Relaxed crystal structures

SrNb2O5 (Pmmm), relaxed in r2SCAN:
{"group": "Pmmm", "cell": {"a": 3.364, "b": 3.92, "c": 7.948}, "sites": [["Sr", "1a", 0, 0, 0], ["Nb", "2t", 0.5, 0.5, 0.3288], ["O", "1g", 0, 0.5, 0.5], ["O", "2r", 0, 0.5, 0.1775], ["O", "2s", 0.5, 0, 0.2843]]}

SrNb2O5 (R3m), relaxed in r2SCAN:
{"group": "R3m", "cell": {"a": 5.778, "c": 41.666}, "sites": [["Sr", "3a", 0, 0, 0.4185], ["Sr", "3a", 0, 0, 0.1451], ["Sr", "3a", 0, 0, 0.8661], ["Sr", "3a", 0, 0, 0.5925], ["Nb", "9b", 0.4858, 0.5142, 0.0042], ["Nb", "3a", 0, 0, 0.064], ["Nb", "3a", 0, 0, 0.7832], ["Nb", "3a", 0, 0, 0.5054], ["Nb", "3a", 0, 0, 0.2279], ["Nb", "3a", 0, 0, 0.947], ["O", "3a", 0, 0, 0.6951], ["O", "3a", 0, 0, 0.3039], ["O", "9b", 0.1647, 0.8353, 0.0359], ["O", "9b", 0.8324, 0.1676, 0.9745], ["O", "9b", 0.8387, 0.1613, 0.0918], ["O", "9b", 0.5006, 0.4994, 0.1449], ["O", "9b", 0.1588, 0.8412, 0.9183], ["O", "9b", 0.4987, 0.5013, 0.8659]]}

SrNb2O5 (Cmmm), relaxed in r2SCAN:
{"group": "Cmmm", "cell": {"a": 4.128, "b": 12.181, "c": 3.944}, "sites": [["Sr", "2a", 0, 0, 0], ["Nb", "4j", 0, 0.3337, 0.5], ["O", "2c", 0.5, 0, 0.5], ["O", "4i", 0, 0.3426, 0], ["O", "4j", 0, 0.1561, 0.5]]}

SrZr2O5 (Cmmm), relaxed in r2SCAN:
{"group": "Cmmm", "cell": {"a": 4.102, "b": 13.406, "c": 4.089}, "sites": [["Sr", "2a", 0, 0, 0], ["Zr", "4j", 0, 0.3452, 0.5], ["O", "2c", 0.5, 0, 0.5], ["O", "4i", 0, 0.3689, 0], ["O", "4j", 0, 0.1798, 0.5]]}

SrNb2O5 (I-4m2), relaxed in r2SCAN:
{"group": "I-4m2", "cell": {"a": 4.043, "c": 24.372}, "sites": [["Sr", "4f", 0, 0.5, 0.8367], ["Nb", "2a", 0, 0, 0], ["Nb", "2c", 0, 0.5, 0.25], ["Nb", "4f", 0, 0.5, 0.0826], ["O", "4f", 0, 0.5, 0.9984], ["O", "4e", 0, 0, 0.0904], ["O", "4e", 0, 0, 0.5945], ["O", "4f", 0, 0.5, 0.17], ["O", "4e", 0, 0, 0.2503]]}

SrNb2O5 (I4/mmm), relaxed in r2SCAN:
{"group": "I4/mmm", "cell": {"a": 19.798, "c": 4.112}, "sites": [["Sr", "8h", 0.1418, 0.1418, 0.5], ["Sr", "8j", 0.2148, 0.5, 0], ["Nb", "8i", 0.1398, 0, 0], ["Nb", "8i", 0.4253, 0, 0], ["Nb", "16l", 0.2849, 0.1427, 0], ["O", "8j", 0.355, 0.5, 0], ["O", "8j", 0.0849, 0.5, 0], ["O", "16l", 0.2207, 0.3606, 0], ["O", "8h", 0.075, 0.075, 0], ["O", "8h", 0.2078, 0.2078, 0], ["O", "16l", 0.212, 0.0698, 0], ["O", "16l", 0.3493, 0.069, 0]]}

SrNb2O5 (P4/mmm), relaxed in r2SCAN:
{"group": "P4/mmm", "cell": {"a": 4.022, "c": 40.187}, "sites": [["Nb", "2f", 0, 0.5, 0], ["O", "1c", 0.5, 0.5, 0], ["Nb", "2g", 0, 0, 0.0508], ["Nb", "2g", 0, 0, 0.1531], ["Nb", "2g", 0, 0, 0.2567], ["Nb", "2g", 0, 0, 0.3521], ["Nb", "2g", 0, 0, 0.4527], ["O", "4i", 0, 0.5, 0.0537], ["O", "4i", 0, 0.5, 0.1515], ["O", "4i", 0, 0.5, 0.248], ["O", "4i", 0, 0.5, 0.3552], ["O", "4i", 0, 0.5, 0.4468], ["O", "2g", 0, 0, 0.1035], ["O", "2g", 0, 0, 0.2009], ["O", "2g", 0, 0, 0.302], ["O", "2g", 0, 0, 0.4009], ["O", "1b", 0, 0, 0.5], ["Sr", "2h", 0.5, 0.5, 0.1022], ["Sr", "2h", 0.5, 0.5, 0.2076], ["Sr", "2h", 0.5, 0.5, 0.4018]]}

SrNb2O5 (Amm2), relaxed in r2SCAN:
{"group": "Amm2", "cell": {"a": 39.911, "b": 5.713, "c": 5.72}, "sites": [["Nb", "4d", 0, 0.25, 0.25], ["O", "2a", 0, 0, 0.5], ["Nb", "4c", 0.0509, 0, 0], ["Nb", "4c", 0.1534, 0, -0.0002], ["Nb", "4c", 0.2565, 0, -0.0027], ["Nb", "4c", 0.3517, 0, 0.0557], ["Nb", "4c", 0.4525, 0, 0.0473], ["O", "8f", 0.054, 0.25, 0.25], ["O", "8f", 0.1522, 0.25, 0.25], ["O", "8f", 0.2487, 0.2508, 0.249], ["O", "8f", 0.3553, 0.2452, 0.2718], ["O", "8f", 0.4468, 0.244, 0.2762], ["O", "4c", 0.1038, 0, 0.0001], ["O", "4c", 0.2019, 0, 1.0008], ["O", "4c", 0.3026, 0, 1.003], ["O", "4c", 0.4009, 0, 1.0094], ["O", "2b", 0.5, 0, 1.0161], ["Sr", "4c", 0.1024, 0, 0.4998], ["Sr", "4c", 0.2077, 0, 0.4982], ["Sr", "4c", 0.4025, 0, 0.5447]]}

SrNb2O5 (P2/m), relaxed in r2SCAN:
{"group": "P2/m", "cell": {"a": 14.486, "b": 4.012, "c": 14.549, "beta": 89.69}, "sites": [["Nb", "1b", 0, 0.5, 0], ["Nb", "2m", 0.0796, 0, 0.1178], ["Nb", "2m", 0.1148, 0, 0.9227], ["Nb", "1d", 0.5, 0, 0], ["Nb", "2m", 0.3512, 0, 0.7725], ["Nb", "2m", 0.5752, 0, 0.6174], ["Nb", "2m", 0.809, 0, 0.4602], ["Nb", "2m", 0.0393, 0, 0.3176], ["Nb", "2m", 0.2789, 0, 0.1576], ["O", "2n", 0.0798, 0.5, 0.1182], ["O", "1e", 0.5, 0.5, 0], ["O", "2n", 0.1228, 0.5, 0.9172], ["O", "2n", 0.344, 0.5, 0.7677], ["O", "2n", 0.5765, 0.5, 0.6089], ["O", "2n", 0.7991, 0.5, 0.4581], ["O", "2n", 0.0394, 0.5, 0.3161], ["O", "2n", 0.2765, 0.5, 0.1573], ["O", "2m", 0.2327, 0, 0.8382], ["O", "2m", 0.455, 0, 0.6822], ["O", "2m", 0.6881, 0, 0.5348], ["O", "2m", 0.9172, 0, 0.381], ["O", "2m", 0.162, 0, 0.2425], ["O", "2m", 0.3849, 0, 0.0731], ["O", "1g", 0.5, 0, 0.5], ["O", "2m", 0.2024, 0, 0.0351], ["O", "2m", 0.4146, 0, 0.8895], ["O", "2m", 0.6561, 0, 0.7227], ["O", "2m", 0.8744, 0, 0.5768], ["O", "2m", 0.0425, 0, 0.8], ["O", "2m", 0.2704, 0, 0.6536], ["Sr", "2n", 0.3136, 0.5, 0.9682], ["Sr", "2n", 0.7696, 0.5, 0.6555], ["Sr", "2n", 0.1528, 0.5, 0.7291], ["Sr", "2n", 0.3849, 0.5, 0.5788]]}

SrNb2O5 (P2/m), no spin, relaxed in r2SCAN:
{"group": "P2/m", "cell": {"a": 14.565, "b": 4.002, "c": 14.541, "beta": 89.26}, "sites": [["Nb", "1b", 0, 0.5, 0], ["Nb", "2m", 0.0769, 0, 0.12], ["Nb", "2m", 0.1148, 0, 0.9247], ["Nb", "1d", 0.5, 0, 0], ["Nb", "2m", 0.3455, 0, 0.768], ["Nb", "2m", 0.5816, 0, 0.6126], ["Nb", "2m", 0.815, 0, 0.4681], ["Nb", "2m", 0.0409, 0, 0.3159], ["Nb", "2m", 0.2702, 0, 0.1642], ["O", "2n", 0.0784, 0.5, 0.1185], ["O", "1e", 0.5, 0.5, 0], ["O", "2n", 0.1243, 0.5, 0.9192], ["O", "2n", 0.3507, 0.5, 0.7688], ["O", "2n", 0.5721, 0.5, 0.6129], ["O", "2n", 0.7978, 0.5, 0.4507], ["O", "2n", 0.0307, 0.5, 0.311], ["O", "2n", 0.283, 0.5, 0.1518], ["O", "2m", 0.2406, 0, 0.8509], ["O", "2m", 0.4589, 0, 0.6874], ["O", "2m", 0.6853, 0, 0.5289], ["O", "2m", 0.9141, 0, 0.379], ["O", "2m", 0.1619, 0, 0.2433], ["O", "2m", 0.3853, 0, 0.0723], ["O", "1g", 0.5, 0, 0.5], ["O", "2m", 0.1997, 0, 0.0399], ["O", "2m", 0.4295, 0, 0.8805], ["O", "2m", 0.6377, 0, 0.7353], ["O", "2m", 0.8859, 0, 0.5712], ["O", "2m", 0.0462, 0, 0.8011], ["O", "2m", 0.2708, 0, 0.6587], ["Sr", "2n", 0.3035, 0.5, 0.9692], ["Sr", "2n", 0.54, 0.5, 0.8024], ["Sr", "2n", 0.1443, 0.5, 0.7215], ["Sr", "2n", 0.3799, 0.5, 0.5747]]}

SrNb2O5 (P2/m), relaxed in r2SCAN:
{"group": "P2/m", "cell": {"a": 9.001, "b": 4.011, "c": 23.517, "beta": 85.19}, "sites": [["Nb", "1b", 0, 0.5, 0], ["Nb", "2m", 0.1934, 0, 0.0386], ["Nb", "1d", 0.5, 0, 0], ["Nb", "2m", 0.8911, 0, 0.0791], ["Nb", "2m", 0.2803, 0, 0.1629], ["Nb", "2m", 0.6557, 0, 0.2353], ["Nb", "2m", 0.048, 0, 0.311], ["Nb", "2m", 0.4255, 0, 0.386], ["Nb", "2m", 0.8002, 0, 0.4632], ["O", "2n", 0.1979, 0.5, 0.0386], ["O", "1e", 0.5, 0.5, 0], ["O", "2n", 0.8804, 0.5, 0.0832], ["O", "2n", 0.2785, 0.5, 0.1616], ["O", "2n", 0.6694, 0.5, 0.2338], ["O", "2n", 0.0329, 0.5, 0.3122], ["O", "2n", 0.4258, 0.5, 0.3859], ["O", "2n", 0.8175, 0.5, 0.4614], ["O", "2m", 0.397, 0, 0.0834], ["O", "2m", 0.7792, 0, 0.1609], ["O", "2m", 0.1445, 0, 0.2327], ["O", "2m", 0.5535, 0, 0.3118], ["O", "2m", 0.9261, 0, 0.3867], ["O", "2m", 0.2984, 0, 0.4601], ["O", "2m", 0.6876, 0, 0.0448], ["O", "2m", 0.0826, 0, 0.122], ["O", "2m", 0.4775, 0, 0.1918], ["O", "2m", 0.8504, 0, 0.2739], ["O", "2m", 0.2266, 0, 0.3521], ["O", "2m", 0.6245, 0, 0.4201], ["O", "1c", 0, 0, 0.5], ["Sr", "2n", 0.5736, 0.5, 0.1168], ["Sr", "2n", 0.9694, 0.5, 0.1959], ["Sr", "2n", 0.7268, 0.5, 0.3492], ["Sr", "2n", 0.1223, 0.5, 0.4241]]}

SrNb2O5 (P2/m), relaxed in r2SCAN:
{"group": "P2/m", "cell": {"a": 12.756, "b": 4.014, "c": 16.549, "beta": 85.73}, "sites": [["Nb", "1b", 0, 0.5, 0], ["Nb", "2m", 0.1574, 0, 0.9615], ["Nb", "2m", 0.0353, 0, 0.1166], ["Nb", "2m", 0.1073, 0, 0.3528], ["Nb", "2m", 0.1975, 0, 0.5754], ["Nb", "2m", 0.2791, 0, 0.798], ["Nb", "2m", 0.3497, 0, 0.0395], ["Nb", "2m", 0.4211, 0, 0.2744], ["Nb", "1g", 0.5, 0, 0.5], ["O", "2n", 0.1591, 0.5, 0.9623], ["O", "2n", 0.0383, 0.5, 0.124], ["O", "2n", 0.1154, 0.5, 0.3449], ["O", "2n", 0.1935, 0.5, 0.5745], ["O", "2n", 0.2776, 0.5, 0.8002], ["O", "2n", 0.3552, 0.5, 0.0423], ["O", "2n", 0.4128, 0.5, 0.2692], ["O", "1h", 0.5, 0.5, 0.5], ["O", "2m", 0.0735, 0, 0.2374], ["O", "2m", 0.1715, 0, 0.4559], ["O", "2m", 0.2228, 0, 0.6907], ["O", "2m", 0.3235, 0, 0.9174], ["O", "2m", 0.3899, 0, 0.1543], ["O", "2m", 0.4442, 0, 0.3887], ["O", "2m", 0.0412, 0, 0.6164], ["O", "2m", 0.12, 0, 0.8383], ["O", "2m", 0.1954, 0, 0.0863], ["O", "2m", 0.2646, 0, 0.301], ["O", "2m", 0.3469, 0, 0.5365], ["O", "2m", 0.4308, 0, 0.7682], ["O", "1d", 0.5, 0, 0], ["Sr", "2n", 0.0853, 0.5, 0.725], ["Sr", "2n", 0.2264, 0.5, 0.1981], ["Sr", "2n", 0.3091, 0.5, 0.4296], ["Sr", "2n", 0.4604, 0.5, 0.8785]]}

SrZr2O5 (P2/m), no spin, relaxed in r2SCAN:
{"group": "P2/m", "cell": {"a": 15.49, "b": 4.042, "c": 15.458, "beta": 92.84}, "sites": [["Zr", "1b", 0, 0.5, 0], ["Zr", "2m", 0.0843, 0, 0.1514], ["Zr", "2m", 0.1461, 0, 0.9221], ["Zr", "1d", 0.5, 0, 0], ["Zr", "2m", 0.3684, 0, 0.7597], ["Zr", "2m", 0.5767, 0, 0.6181], ["Zr", "2m", 0.7995, 0, 0.4625], ["Zr", "2m", 0.0226, 0, 0.3457], ["Zr", "2m", 0.2951, 0, 0.1473], ["O", "2n", 0.0654, 0.5, 0.1147], ["O", "1e", 0.5, 0.5, 0], ["O", "2n", 0.1173, 0.5, 0.9411], ["O", "2n", 0.3409, 0.5, 0.7721], ["O", "2n", 0.5887, 0.5, 0.6014], ["O", "2n", 0.7796, 0.5, 0.4458], ["O", "2n", 0.0163, 0.5, 0.3134], ["O", "2n", 0.2683, 0.5, 0.1636], ["O", "2m", 0.2464, 0, 0.8583], ["O", "2m", 0.4589, 0, 0.6733], ["O", "2m", 0.6923, 0, 0.5383], ["O", "2m", 0.897, 0, 0.3683], ["O", "2m", 0.1447, 0, 0.2614], ["O", "2m", 0.3736, 0, 0.0519], ["O", "1g", 0.5, 0, 0.5], ["O", "2m", 0.177, 0, 0.058], ["O", "2m", 0.426, 0, 0.8835], ["O", "2m", 0.6638, 0, 0.7253], ["O", "2m", 0.8917, 0, 0.5589], ["O", "2m", 0.0462, 0, 0.8319], ["O", "2m", 0.2745, 0, 0.6611], ["Sr", "2n", 0.3428, 0.5, 0.9374], ["Sr", "2n", 0.7567, 0.5, 0.6707], ["Sr", "2n", 0.1703, 0.5, 0.7103], ["Sr", "2n", 0.3883, 0.5, 0.562]]}

SrNb2O5 (Cmmm), relaxed in r2SCAN+rVV10:
{"group": "Cmmm", "cell": {"a": 4.116, "b": 12.146, "c": 3.938}, "sites": [["Sr", "2a", 0, 0, 0], ["Nb", "4j", 0, 0.3337, 0.5], ["O", "2c", 0.5, 0, 0.5], ["O", "4i", 0, 0.3424, 0], ["O", "4j", 0, 0.1557, 0.5]]}

SrNb2O5 (P2/m), relaxed in r2SCAN+rVV10:
{"group": "P2/m", "cell": {"a": 14.452, "b": 4.004, "c": 14.513, "beta": 89.68}, "sites": [["Nb", "1b", 0, 0.5, 0], ["Nb", "2m", 0.0798, 0, 0.1181], ["Nb", "2m", 0.1148, 0, 0.9228], ["Nb", "1d", 0.5, 0, 0], ["Nb", "2m", 0.3511, 0, 0.7725], ["Nb", "2m", 0.5752, 0, 0.6174], ["Nb", "2m", 0.8091, 0, 0.4602], ["Nb", "2m", 0.0394, 0, 0.3173], ["Nb", "2m", 0.2788, 0, 0.1576], ["O", "2n", 0.08, 0.5, 0.1186], ["O", "1e", 0.5, 0.5, 0], ["O", "2n", 0.1231, 0.5, 0.9172], ["O", "2n", 0.3439, 0.5, 0.7677], ["O", "2n", 0.5765, 0.5, 0.6088], ["O", "2n", 0.799, 0.5, 0.4581], ["O", "2n", 0.0394, 0.5, 0.3159], ["O", "2n", 0.2763, 0.5, 0.1573], ["O", "2m", 0.2325, 0, 0.8383], ["O", "2m", 0.4548, 0, 0.682], ["O", "2m", 0.688, 0, 0.5346], ["O", "2m", 0.9173, 0, 0.3809], ["O", "2m", 0.1623, 0, 0.2429], ["O", "2m", 0.385, 0, 0.0732], ["O", "1g", 0.5, 0, 0.5], ["O", "2m", 0.2026, 0, 0.0349], ["O", "2m", 0.4145, 0, 0.8896], ["O", "2m", 0.6561, 0, 0.7227], ["O", "2m", 0.8744, 0, 0.5768], ["O", "2m", 0.0429, 0, 0.8], ["O", "2m", 0.2704, 0, 0.6538], ["Sr", "2n", 0.3131, 0.5, 0.9679], ["Sr", "2n", 0.7695, 0.5, 0.6554], ["Sr", "2n", 0.1528, 0.5, 0.7293], ["Sr", "2n", 0.3848, 0.5, 0.5786]]}

SrNb2O5 (P21), relaxed in r2SCAN:
{"group": "P2_1", "cell": {"a": 5.881, "b": 5.176, "c": 14.19, "beta": 96.44}, "sites": [["Sr", "2a", 0.0775, 0, 0.2794], ["Sr", "2a", 0.4008, 0.0466, 0.7253], ["Nb", "2a", 0.0912, 0.5669, 0.0889], ["Nb", "2a", 0.1256, 0.6203, 0.4984], ["Nb", "2a", 0.3752, 0.1213, 0.4989], ["Nb", "2a", 0.4672, 0.0766, 0.0923], ["O", "2a", 0.0973, 0.2912, 0.4099], ["O", "2a", 0.0984, 0.1594, 0.8276], ["O", "2a", 0.1109, 0.887, 0.0055], ["O", "2a", 0.151, 0.2872, 0.5938], ["O", "2a", 0.2414, 0.29, 0.163], ["O", "2a", 0.2992, 0.6586, 0.8222], ["O", "2a", 0.3534, 0.7841, 0.4049], ["O", "2a", 0.352, 0.7925, 0.1599], ["O", "2a", 0.3937, 0.3961, 0.0075], ["O", "2a", 0.398, 0.7867, 0.5879]]}

SrNb2O5 (P21), relaxed in r2SCAN+rVV10:
{"group": "P2_1", "cell": {"a": 5.854, "b": 5.162, "c": 14.144, "beta": 96.44}, "sites": [["Sr", "2a", 0.0773, 0, 0.2793], ["Sr", "2a", 0.4016, 0.0467, 0.7251], ["Nb", "2a", 0.0908, 0.5684, 0.089], ["Nb", "2a", 0.1256, 0.62, 0.4984], ["Nb", "2a", 0.3751, 0.1207, 0.4988], ["Nb", "2a", 0.4674, 0.0779, 0.0924], ["O", "2a", 0.0969, 0.2917, 0.4095], ["O", "2a", 0.1013, 0.1619, 0.8281], ["O", "2a", 0.1132, 0.8894, 0.0059], ["O", "2a", 0.1513, 0.2872, 0.5941], ["O", "2a", 0.2416, 0.2919, 0.1639], ["O", "2a", 0.2971, 0.6606, 0.8222], ["O", "2a", 0.3536, 0.7833, 0.4045], ["O", "2a", 0.3517, 0.7941, 0.1607], ["O", "2a", 0.3921, 0.3977, 0.0077], ["O", "2a", 0.3983, 0.7855, 0.5883]]}
